Relaxed surfaces of Hf4ZnN2 (Cmcm)

Miller indices refer to the conventional cell with roughly a = 3.3 Å, b = 11.1 Å, c = 11.5 Å. A slab's termination, or an adsorbate's site, needn't be the most stable one. Unless it was free, the lattice is the bulk crystal's, which may come from another functional.

A (130) slab (32 Hf, 16 N and 8 Zn atoms), relaxed in RPBE:
56
Lattice="7.511 0 0 0 11.557 0 0 0 24.1183" pbc="T T F"
Zn 7.36 8.668 7.186
Hf 2.539 8.668 7.802
Hf 5.268 7 7.931
Hf 5.268 10.335 7.931
N 3.095 6.504 8.101
N 3.095 10.831 8.101
N 6.069 0.724 8.47
N 6.069 5.054 8.47
Hf 0.804 5.838 8.53
Hf 0.804 11.498 8.53
Zn 1.684 2.889 8.837
Hf 3.902 1.215 8.892
Hf 6.5 2.889 8.894
Hf 3.902 4.564 8.892
Hf 0.36 8.668 10.032
Zn 5.18 8.668 10.042
Hf 3.016 7.015 10.35
Hf 3.016 10.32 10.35
N 0.799 6.482 10.607
N 0.799 10.854 10.607
Hf 6.087 5.781 10.832
Hf 6.087 11.554 10.832
N 3.866 0.723 11.073
N 3.866 5.055 11.073
Hf 1.687 1.266 11.351
Hf 4.37 2.889 11.44
Hf 1.687 4.512 11.351
Zn 7.016 2.889 11.538
Zn 2.934 8.668 12.58
Hf 5.579 8.668 12.679
Hf 0.751 7.045 12.767
Hf 0.751 10.291 12.767
N 6.083 6.502 13.045
N 6.083 10.834 13.045
Hf 3.862 0.003 13.286
Hf 3.862 5.776 13.286
N 1.639 0.703 13.512
N 1.639 5.075 13.512
Hf 6.933 1.237 13.768
Hf 6.933 4.542 13.768
Hf 2.078 2.889 14.087
Zn 4.769 2.889 14.077
Hf 6.047 6.993 15.226
Hf 3.449 8.668 15.224
Hf 6.047 10.342 15.226
Zn 0.754 8.668 15.281
Hf 1.635 0.059 15.588
Hf 1.635 5.719 15.588
N 3.88 6.503 15.648
N 3.88 10.833 15.648
N 6.854 0.726 16.018
N 6.854 5.053 16.018
Hf 4.681 1.222 16.187
Hf 4.681 4.557 16.187
Hf 7.41 2.889 16.316
Zn 2.589 2.889 16.932

A (130) slab with O added as an adsorbate (32 Hf, 16 N, 1 O and 8 Zn atoms), relaxed in RPBE with the first 28 atoms held:
57
Lattice="7.511 0 0 0 11.557 0 0 0 24.1183" pbc="T T F"
Zn 7.36 8.668 5.936
Hf 2.539 8.668 6.552
Hf 5.268 7 6.681
Hf 5.268 10.335 6.681
N 3.095 6.504 6.851
N 3.095 10.831 6.851
N 6.069 0.724 7.22
N 6.069 5.054 7.22
Hf 0.804 5.838 7.28
Hf 0.804 11.498 7.28
Hf 3.902 1.215 7.642
Zn 1.684 2.889 7.587
Hf 6.5 2.889 7.644
Hf 3.902 4.564 7.642
Hf 0.36 8.668 8.782
Zn 5.18 8.668 8.792
Hf 3.016 7.015 9.1
Hf 3.016 10.32 9.1
N 0.799 6.482 9.357
N 0.799 10.854 9.357
Hf 6.087 5.781 9.582
Hf 6.087 11.554 9.582
N 3.866 0.723 9.823
N 3.866 5.055 9.823
Hf 1.687 1.266 10.101
Hf 1.687 4.512 10.101
Hf 4.37 2.889 10.19
Zn 7.016 2.889 10.288
Zn 2.935 8.668 11.324
Hf 5.58 8.668 11.429
Hf 0.753 7.048 11.52
Hf 0.753 10.287 11.52
N 6.088 6.498 11.8
N 6.088 10.838 11.8
Hf 3.863 0.005 12.034
Hf 3.863 5.774 12.034
N 1.637 0.705 12.265
N 1.637 5.074 12.265
Hf 6.941 1.24 12.526
Hf 6.941 4.538 12.526
Hf 2.122 2.889 12.793
Zn 4.788 2.889 12.805
Hf 6.034 6.999 13.975
Hf 3.434 8.668 13.97
Hf 6.034 10.337 13.975
Zn 0.743 8.668 14.074
Hf 1.665 0.072 14.344
Hf 1.665 5.706 14.344
N 3.885 6.501 14.399
N 3.885 10.835 14.399
N 6.875 0.709 14.717
N 6.875 5.07 14.717
Hf 4.689 1.261 14.966
Hf 4.689 4.519 14.967
Hf 7.336 2.889 15.15
Zn 2.464 2.89 15.558
O 5.524 2.889 16.113

A (130) slab with O added as an adsorbate (32 Hf, 16 N, 1 O and 8 Zn atoms), relaxed in RPBE with the first 28 atoms held:
57
Lattice="7.511 0 0 0 11.557 0 0 0 24.1183" pbc="T T F"
Zn 7.36 8.668 5.936
Hf 2.539 8.668 6.552
Hf 5.268 7 6.681
Hf 5.268 10.335 6.681
N 3.095 6.504 6.851
N 3.095 10.831 6.851
N 6.069 0.724 7.22
N 6.069 5.054 7.22
Hf 0.804 5.838 7.28
Hf 0.804 11.498 7.28
Hf 3.902 1.215 7.642
Zn 1.684 2.889 7.587
Hf 6.5 2.889 7.644
Hf 3.902 4.564 7.642
Hf 0.36 8.668 8.782
Zn 5.18 8.668 8.792
Hf 3.016 7.015 9.1
Hf 3.016 10.32 9.1
N 0.799 6.482 9.357
N 0.799 10.854 9.357
Hf 6.087 5.781 9.582
Hf 6.087 11.554 9.582
N 3.866 0.723 9.823
N 3.866 5.055 9.823
Hf 1.687 1.266 10.101
Hf 1.687 4.512 10.101
Hf 4.37 2.889 10.19
Zn 7.016 2.889 10.288
Zn 2.926 8.668 11.396
Hf 5.584 8.668 11.439
Hf 0.742 7.035 11.508
Hf 0.742 10.301 11.508
N 6.095 6.498 11.819
N 6.095 10.838 11.819
Hf 3.883 5.78 12.031
Hf 3.883 11.556 12.031
N 1.651 0.7 12.26
N 1.651 5.078 12.26
Hf 6.93 1.246 12.515
Hf 6.93 4.532 12.515
Hf 2.072 2.889 12.833
Zn 4.763 2.889 12.822
Zn 0.864 8.668 13.884
Hf 6.071 7.026 14.045
Hf 6.071 10.31 14.045
Hf 3.539 8.668 14.084
Hf 1.653 0.06 14.321
Hf 1.653 5.719 14.321
N 3.847 6.413 14.351
N 3.847 10.922 14.351
N 6.868 0.724 14.763
N 6.868 5.055 14.763
Hf 4.706 1.237 14.933
Hf 4.706 4.541 14.933
Hf 7.433 2.889 15.064
O 5.379 8.668 15.16
Zn 2.602 2.889 15.675

A (130) slab with CO added as an adsorbate (1 C, 32 Hf, 16 N, 1 O and 8 Zn atoms), relaxed in RPBE with the first 28 atoms held:
58
Lattice="7.511 0 0 0 11.557 0 0 0 24.1183" pbc="T T F"
Zn 7.36 8.668 5.936
Hf 2.539 8.668 6.552
Hf 5.268 7 6.681
Hf 5.268 10.335 6.681
N 3.095 6.504 6.851
N 3.095 10.831 6.851
N 6.069 0.724 7.22
N 6.069 5.054 7.22
Hf 0.804 5.838 7.28
Hf 0.804 11.498 7.28
Hf 3.902 1.215 7.642
Zn 1.684 2.889 7.587
Hf 6.5 2.889 7.644
Hf 3.902 4.564 7.642
Hf 0.36 8.668 8.782
Zn 5.18 8.668 8.792
Hf 3.016 7.015 9.1
Hf 3.016 10.32 9.1
N 0.799 6.482 9.357
N 0.799 10.854 9.357
Hf 6.087 5.781 9.582
Hf 6.087 11.554 9.582
N 3.866 0.723 9.823
N 3.866 5.055 9.823
Hf 1.687 1.266 10.101
Hf 1.687 4.512 10.101
Hf 4.37 2.889 10.19
Zn 7.016 2.889 10.288
Zn 2.938 8.668 11.311
Hf 5.586 8.669 11.402
Hf 0.757 7.048 11.516
Hf 0.753 10.288 11.519
N 6.082 6.496 11.785
N 6.08 10.84 11.793
Hf 3.863 0.012 12.03
Hf 3.867 5.761 12.036
N 1.645 0.706 12.274
N 1.643 5.066 12.284
Hf 6.945 1.241 12.518
Hf 6.939 4.54 12.521
Hf 2.112 2.886 12.792
Zn 4.786 2.913 12.863
Hf 6.045 7.033 13.931
Hf 6.032 10.324 13.948
Hf 3.415 8.66 13.953
Zn 0.742 8.678 14.083
Hf 1.638 0.064 14.342
Hf 1.616 5.711 14.352
N 3.866 6.516 14.365
N 3.869 10.801 14.368
N 6.864 0.685 14.706
N 6.869 5.092 14.701
Hf 4.684 1.211 15.014
Hf 4.712 4.636 15.06
Hf 7.25 2.857 15.17
Zn 2.487 2.868 15.594
C 5.144 2.758 16.337
O 5.517 3.85 16.973

A (130) slab with CO added as an adsorbate (1 C, 32 Hf, 16 N, 1 O and 8 Zn atoms), relaxed in RPBE with the first 28 atoms held:
58
Lattice="7.511 0 0 0 11.557 0 0 0 24.1183" pbc="T T F"
Zn 7.36 8.668 5.936
Hf 2.539 8.668 6.552
Hf 5.268 7 6.681
Hf 5.268 10.335 6.681
N 3.095 6.504 6.851
N 3.095 10.831 6.851
N 6.069 0.724 7.22
N 6.069 5.054 7.22
Hf 0.804 5.838 7.28
Hf 0.804 11.498 7.28
Hf 3.902 1.215 7.642
Zn 1.684 2.889 7.587
Hf 6.5 2.889 7.644
Hf 3.902 4.564 7.642
Hf 0.36 8.668 8.782
Zn 5.18 8.668 8.792
Hf 3.016 7.015 9.1
Hf 3.016 10.32 9.1
N 0.799 6.482 9.357
N 0.799 10.854 9.357
Hf 6.087 5.781 9.582
Hf 6.087 11.554 9.582
N 3.866 0.723 9.823
N 3.866 5.055 9.823
Hf 1.687 1.266 10.101
Hf 1.687 4.512 10.101
Hf 4.37 2.889 10.19
Zn 7.016 2.889 10.288
Zn 2.93 8.663 11.308
Hf 5.588 8.669 11.404
Hf 0.736 7.041 11.501
Hf 0.761 10.298 11.511
N 6.063 6.484 11.797
N 6.097 10.845 11.785
Hf 3.878 0.013 12.026
Hf 3.84 5.764 12.015
N 1.663 0.719 12.3
N 1.601 5.09 12.284
Hf 6.97 1.251 12.538
Hf 6.917 4.514 12.51
Zn 4.792 2.869 12.85
Hf 2.135 2.942 12.964
Hf 3.436 8.679 13.923
Hf 6.081 10.284 13.933
Hf 6.008 6.949 13.967
Zn 0.743 8.634 14.016
N 3.896 6.544 14.252
N 3.931 10.8 14.33
Hf 1.629 0.021 14.364
Hf 1.587 5.777 14.387
N 6.739 5.048 14.724
N 6.902 0.677 14.766
Hf 4.782 1.144 14.913
Hf 4.367 4.509 15.018
Hf 7.451 3.034 15.148
C 2.011 3.887 15.54
Zn 2.58 2.067 16.1
O 2.621 5.063 16.147

A (130) slab with Zn2 beyond the crystal's formula (32 Hf, 16 N and 10 Zn atoms), relaxed in r2SCAN:
58
Lattice="7.4184 0 0 0 11.4125 0 0 0 25.6587" pbc="T T F"
Zn 6.827 2.853 7.813
Zn 4.257 8.559 8.077
Hf 6.911 8.559 8.617
Hf 2.187 6.919 8.736
Hf 2.187 10.2 8.736
N 0.037 6.448 8.934
N 0.037 10.671 8.934
N 2.988 0.69 9.289
N 2.988 5.016 9.289
Hf 5.218 5.759 9.311
Hf 5.218 11.36 9.311
Hf 3.361 2.853 9.63
Hf 0.82 1.204 9.668
Hf 0.82 4.502 9.668
Zn 5.956 2.853 9.99
Zn 2.112 8.559 10.83
Hf 4.755 8.559 10.8
Hf 7.399 6.951 11.159
Hf 7.399 10.168 11.159
N 5.193 6.394 11.36
N 5.193 10.725 11.36
Hf 2.986 0.013 11.608
Hf 2.986 5.694 11.608
N 0.805 0.715 11.846
N 0.805 4.991 11.846
Hf 6.092 1.228 12.169
Hf 1.33 2.853 12.212
Zn 3.943 2.853 12.23
Hf 6.092 4.478 12.169
Hf 2.476 8.559 13.446
Zn 7.281 8.559 13.429
Hf 5.132 6.935 13.49
Hf 5.132 10.184 13.49
N 3.001 6.421 13.813
N 3.001 10.698 13.813
Hf 0.82 5.719 14.051
Hf 0.82 11.4 14.051
N 6.031 0.687 14.299
N 6.031 5.019 14.299
Hf 3.825 1.244 14.499
Hf 3.825 4.462 14.499
Zn 1.693 2.853 14.828
Hf 6.469 2.853 14.859
Zn 5.268 8.559 15.668
Hf 2.986 6.911 15.991
Hf 0.445 8.559 16.029
Hf 2.986 10.208 15.991
Hf 6.006 0.053 16.348
Hf 6.006 5.653 16.348
N 0.818 6.397 16.37
N 0.818 10.722 16.37
N 3.768 0.742 16.724
N 3.768 4.965 16.724
Hf 1.619 1.213 16.923
Hf 1.619 4.494 16.923
Hf 4.313 2.853 17.042
Zn 6.967 2.853 17.582
Zn 4.397 8.559 17.845

A (130) slab with Hf4Zn beyond the crystal's formula (40 Hf, 18 N and 10 Zn atoms), relaxed in r2SCAN:
68
Lattice="7.4184 0 0 0 11.4125 0 0 0 26.4668" pbc="T T F"
Zn 7.284 8.549 7.166
Hf 2.487 8.438 7.732
Hf 5.286 10.162 7.918
Hf 5.262 6.944 7.951
N 3.089 6.421 8.09
N 6.023 0.743 8.504
N 6.008 4.994 8.499
Hf 0.787 5.746 8.506
Hf 0.681 11.409 8.519
Zn 1.682 2.881 8.754
Hf 3.914 1.267 8.89
Hf 3.876 4.502 8.877
Hf 6.468 2.875 8.984
Hf 0.354 8.565 9.972
Zn 5.11 8.568 10.055
Hf 2.983 10.207 10.209
Hf 2.983 6.922 10.31
N 0.786 6.391 10.558
N 0.764 10.739 10.565
Hf 5.991 0.001 10.812
Hf 6.017 5.708 10.821
N 3.834 4.987 11.035
N 3.831 0.716 11.054
Hf 1.668 1.264 11.226
Hf 1.658 4.43 11.235
Hf 4.325 2.856 11.451
Zn 6.93 2.847 11.62
Zn 2.9 8.591 12.41
Hf 5.549 8.555 12.644
Hf 0.756 6.918 12.676
Hf 0.741 10.201 12.659
N 6.014 6.404 13.019
N 6.01 10.718 13.029
Hf 3.806 0 13.233
Hf 3.806 5.706 13.233
N 1.601 0.695 13.438
N 1.597 5.009 13.448
Hf 6.87 1.212 13.808
Hf 2.063 2.857 13.822
Hf 6.855 4.495 13.791
Zn 4.712 2.822 14.056
Zn 0.681 8.565 14.846
Hf 3.287 8.556 15.016
Hf 5.953 6.983 15.231
Hf 5.943 10.149 15.241
N 3.777 6.426 15.431
N 3.781 10.697 15.413
Hf 1.595 5.704 15.646
Hf 1.62 -0.001 15.654
N 6.847 0.674 15.902
N 6.825 5.022 15.909
Hf 4.628 4.491 16.157
Hf 4.629 1.205 16.258
Zn 2.501 2.845 16.412
Hf 7.257 2.847 16.495
Hf 1.143 8.537 17.483
Hf 3.735 6.911 17.59
Hf 3.698 10.146 17.577
Zn 5.929 8.532 17.713
Hf 6.93 0.004 17.948
Hf 6.824 5.666 17.96
N 1.603 6.419 17.968
N 1.588 10.669 17.963
N 4.522 4.992 18.377
Hf 2.325 1.251 18.549
Hf 2.349 4.468 18.515
Hf 5.124 2.975 18.735
Zn 0.327 2.863 19.301

A (130) slab with Hf2N2Zn beyond the crystal's formula (38 Hf, 20 N and 10 Zn atoms), relaxed in r2SCAN:
68
Lattice="7.4184 0 0 0 11.4125 0 0 0 26.4668" pbc="T T F"
Zn 7.191 8.517 7.485
Hf 2.509 8.438 7.828
Hf 5.18 10.304 7.932
N 3.063 10.7 8.059
N 2.769 6.383 8.238
N 6.01 0.723 8.498
Hf 0.67 5.763 8.549
Hf 0.881 11.311 8.508
N 6.109 4.855 8.679
Zn 1.781 2.96 8.846
Hf 3.996 4.728 8.754
Hf 3.834 1.254 8.892
Hf 6.535 2.802 9.03
Zn 5.176 8.229 9.575
Hf 0.357 8.613 10.099
Hf 3.101 10.138 10.304
Hf 2.933 6.937 10.391
N 0.75 6.386 10.556
N 0.838 10.738 10.562
Hf 6.022 0.038 10.811
Hf 5.999 5.67 10.856
N 3.83 0.717 11.035
N 3.821 5.008 10.978
Hf 1.669 1.26 11.277
Hf 1.681 4.42 11.329
Hf 4.295 2.87 11.366
Zn 6.904 2.837 11.635
Hf 5.502 8.575 12.443
Zn 2.849 8.582 12.512
Hf 0.729 6.918 12.692
Hf 0.726 10.216 12.694
N 5.991 6.424 12.973
N 5.979 10.709 12.988
Hf 3.806 0 13.233
Hf 3.806 5.706 13.233
N 1.632 0.704 13.479
N 1.62 4.989 13.494
Hf 6.886 1.196 13.773
Hf 6.882 4.495 13.775
Hf 2.109 2.838 14.023
Zn 4.762 2.83 13.955
Zn 0.707 8.576 14.832
Hf 5.931 6.993 15.138
Hf 3.317 8.542 15.101
Hf 5.942 10.152 15.19
N 3.781 10.696 15.431
N 3.79 6.405 15.489
Hf 1.612 5.742 15.611
Hf 1.589 11.375 15.656
N 6.774 0.675 15.905
N 6.861 5.026 15.91
Hf 4.678 4.475 16.075
Hf 4.51 1.275 16.163
Hf 7.255 2.8 16.367
Zn 2.436 3.184 16.892
Hf 1.076 8.611 17.436
Zn 5.83 8.453 17.621
Hf 3.777 10.159 17.574
Hf 3.615 6.684 17.713
N 1.502 6.557 17.788
Hf 6.941 5.649 17.918
Hf 6.73 0.102 17.959
N 1.601 10.69 17.969
N 4.842 5.029 18.228
N 4.548 0.713 18.408
Hf 2.431 1.108 18.535
Hf 5.103 2.974 18.639
Zn 0.42 2.896 18.982
